Orthorhombic YTlOSe from first principles

The formula and the starting structure were drawn at random, so another structure may well be more stable.

The geometry is from PBE (VASP, 520 eV cutoff) under symmetry constraints. Single-point runs followed with the hybrid PBE0@PBE (GPAW) and r2SCAN (VASP). Values from the machine-learned potential MACE-MPA-0 follow a separate relaxation.

Computing times, on virtual CPUs of a shared server
Method | k-points | One run
PBE (VASP) | 7×6×4 | not given
r2SCAN (VASP) | 7×6×4 | not given
PBE0@PBE (GPAW) | 4×3×2 | 60 s on 2 CPUs
MACE-MPA-0 | n/a | under 1 s on 1 CPU
One run is the wall time to compute the 4-atom cell from scratch, at fixed geometry with those k-points, plus any analysis of its bands, orbitals and charges, which differs between methods.

A machine-learned potential finds that this structure, once disturbed, distorts and gains at least 20 meV per atom. Spin-orbit coupling is left out of the properties listed below, though the crystal holds Tl.

Band gap (eV): PBE gives 0.52, PBE0@PBE gives 1.93, r2SCAN gives 0.78
Formation energy (eV/atom): PBE gives −1.669, MACE-MPA-0 gives −1.716
Volume per atom (Å³): PBE gives 29.64, MACE-MPA-0 gives 30.00
Harmonic-mean electron mass (m_e): PBE gives 0.448
Harmonic-mean hole mass (m_e): PBE gives 0.56

In PBE the gap is indirect; the valence edge is mainly Se p; the conduction edge is mainly Tl p and Y d.

At 0 K, MACE-MPA-0 finds a vibration that is very soft or unstable.

The crystal is orthorhombic (Pmm2). Its primitive cell in extended XYZ format, in Å:
4
Lattice="3.8178 0 0 0 4.6285 0 0 0 6.7097" pbc="T T T"
O 1.909 0 5.513
Se 0 2.314 1.327
Y 0 0 6.455
Tl 1.909 2.314 3.68

Y has 2 O at 2.13 and 2 Se at 2.80 Å; Tl has 2 O at 2.95 and 2 Se at 3.03 Å.